Relaxed crystal structures

Cr2O3(AsO4) (P1), relaxed in r2SCAN+U:
{"group": "P1", "cell": {"a": 4.702, "b": 5.248, "c": 5.3, "alpha": 97.49, "beta": 99.33, "gamma": 98.48}, "sites": [["Cr", "1a", 0, 0, 0], ["As", "1a", 0.4041, 0.5717, 0.8637], ["Cr", "1a", 0.582, 0.1662, 0.4463], ["O", "1a", 0.1703, 0.7698, 0.7778], ["O", "1a", 0.2713, 0.3145, 0.9853], ["O", "1a", 0.288, 0.9599, 0.3009], ["O", "1a", 0.4854, 0.4605, 0.5569], ["O", "1a", 0.7245, 0.0549, 0.7003], ["O", "1a", 0.7251, 0.7067, 0.0521], ["O", "1a", 0.8173, 0.2099, 0.258]]}

CrAs2O7 (P-1), relaxed in r2SCAN+U:
{"group": "P-1", "cell": {"a": 4.853, "b": 5.111, "c": 6.249, "alpha": 96.83, "beta": 103.84, "gamma": 115.18}, "sites": [["Cr", "1a", 0, 0, 0], ["As", "2i", 0.2625, 0.5632, 0.7609], ["O", "1g", 0, 0.5, 0.5], ["O", "2i", 0.1809, 0.7527, 0.9525], ["O", "2i", 0.2109, 0.2339, 0.8082], ["O", "2i", 0.3699, 0.2417, 0.2611]]}

Cr2SiO7 (P1), relaxed in r2SCAN+U:
{"group": "P1", "cell": {"a": 4.638, "b": 5.102, "c": 5.295, "alpha": 97.32, "beta": 98.3, "gamma": 101.42}, "sites": [["Cr", "1a", 0, 0, 0], ["Si", "1a", 0.3882, 0.5843, 0.8737], ["Cr", "1a", 0.5697, 0.1846, 0.4619], ["O", "1a", 0.1579, 0.7795, 0.8057], ["O", "1a", 0.2358, 0.3288, 0.9923], ["O", "1a", 0.2609, 0.9691, 0.3109], ["O", "1a", 0.4762, 0.4752, 0.5908], ["O", "1a", 0.7197, 0.0553, 0.6986], ["O", "1a", 0.6954, 0.7466, 0.0615], ["O", "1a", 0.8003, 0.2478, 0.2681]]}

Cr2O3(AsO4) (P21), relaxed in r2SCAN+U:
{"group": "P2_1", "cell": {"a": 5.056, "b": 12.469, "c": 5.177, "beta": 116.27}, "sites": [["Cr", "2a", -0.0106, 0, 0.0098], ["As", "2a", 0.626, 0.1091, 0.364], ["Cr", "2a", 0.3535, 0.8671, 0.6518], ["O", "2a", 0.7581, 0.2365, 0.3336], ["O", "2a", 0.7963, 0.0206, 0.2503], ["O", "2a", 0.7122, 0.0921, 0.7122], ["O", "2a", 0.2616, 0.1179, 0.163], ["O", "2a", 0.1939, 0.945, 0.7872], ["O", "2a", 0.2595, 0.9016, 0.3189], ["O", "2a", 0.7077, 0.8774, 0.8309]]}

Cr2O3(AsO4) (P1), relaxed in r2SCAN+U:
{"group": "P1", "cell": {"a": 4.986, "b": 5.134, "c": 6.526, "alpha": 96.79, "beta": 104.18, "gamma": 115.33}, "sites": [["Cr", "1a", 0, 0, 0], ["As", "1a", 0.7397, 0.4337, 0.2205], ["Cr", "1a", 0.2394, 0.5467, 0.7309], ["O", "1a", 1.0009, 0.4817, 0.4719], ["O", "1a", 0.8102, 0.2493, 0.0313], ["O", "1a", 0.8172, 0.7751, 0.193], ["O", "1a", 0.3845, 0.2488, 0.2439], ["O", "1a", 0.1711, 0.7425, 0.9021], ["O", "1a", 0.174, 0.2337, 0.7971], ["O", "1a", 0.6067, 0.7261, 0.7484]]}

MgCr2O7 (C2), relaxed in r2SCAN+U:
{"group": "C2", "cell": {"a": 7.253, "b": 8.09, "c": 4.834, "beta": 103.02}, "sites": [["Mg", "2a", 0, 0, 0], ["Cr", "4c", 0.1973, 0.6392, 0.4146], ["O", "2b", 0, 0.5439, 0.5], ["O", "4c", 0.147, 0.1684, 0.2942], ["O", "4c", 0.1331, 0.8137, 0.2642], ["O", "4c", 0.2204, 0.021, 0.7967]]}

LiMgCr2O7 (P1), relaxed in r2SCAN+U:
{"group": "P1", "cell": {"a": 4.928, "b": 5.312, "c": 5.351, "alpha": 104.49, "beta": 98.64, "gamma": 98.53}, "sites": [["Mg", "1a", 0, 0, 0], ["Cr", "1a", 0.43, 0.5371, 0.8781], ["Cr", "1a", 0.6151, 0.0663, 0.4052], ["O", "1a", 0.2007, 0.7004, 0.7781], ["O", "1a", 0.2804, 0.3214, 1.0009], ["O", "1a", 0.2791, 0.9407, 0.3036], ["O", "1a", 0.5649, 0.3893, 0.6316], ["O", "1a", 0.7905, 0.9488, 0.6344], ["O", "1a", 0.6951, 0.7462, 0.1099], ["O", "1a", 0.8318, 0.2461, 0.2676], ["Li", "1a", 0.9406, 0.6423, 0.4227]]}

Cr2O3(AsO4) (P-1), relaxed in r2SCAN+U:
{"group": "P-1", "cell": {"a": 5.335, "b": 6.531, "c": 7.449, "alpha": 95.91, "beta": 91.71, "gamma": 97.42}, "sites": [["Cr", "2i", 0.1808, 0.1963, 0.1002], ["Cr", "2i", 0.2816, 0.7299, 0.6051], ["As", "2i", 0.3232, 0.7273, 0.1677], ["O", "2i", 0.041, 0.8268, 0.6936], ["O", "2i", 0.1409, 0.8796, 0.0609], ["O", "2i", 0.1687, 0.4899, 0.1476], ["O", "2i", 0.235, 0.4874, 0.5847], ["O", "2i", 0.3306, 0.8223, 0.3937], ["O", "2i", 0.3771, 0.2341, 0.8881], ["O", "2i", 0.4705, 0.1941, 0.2567]]}

Cr2VO7 (P63), relaxed in r2SCAN+U:
{"group": "P6_3", "cell": {"a": 5.154, "c": 13.722}, "sites": [["Cr", "2a", 0, 0, 0], ["Cr", "2b", "1/3", "2/3", 0.1253], ["V", "2b", "1/3", "2/3", 0.3814], ["O", "2b", "1/3", "2/3", 0.2483], ["O", "6c", 0.063, 0.7301, 0.4216], ["O", "6c", 0.0737, 0.7327, 0.0864]]}
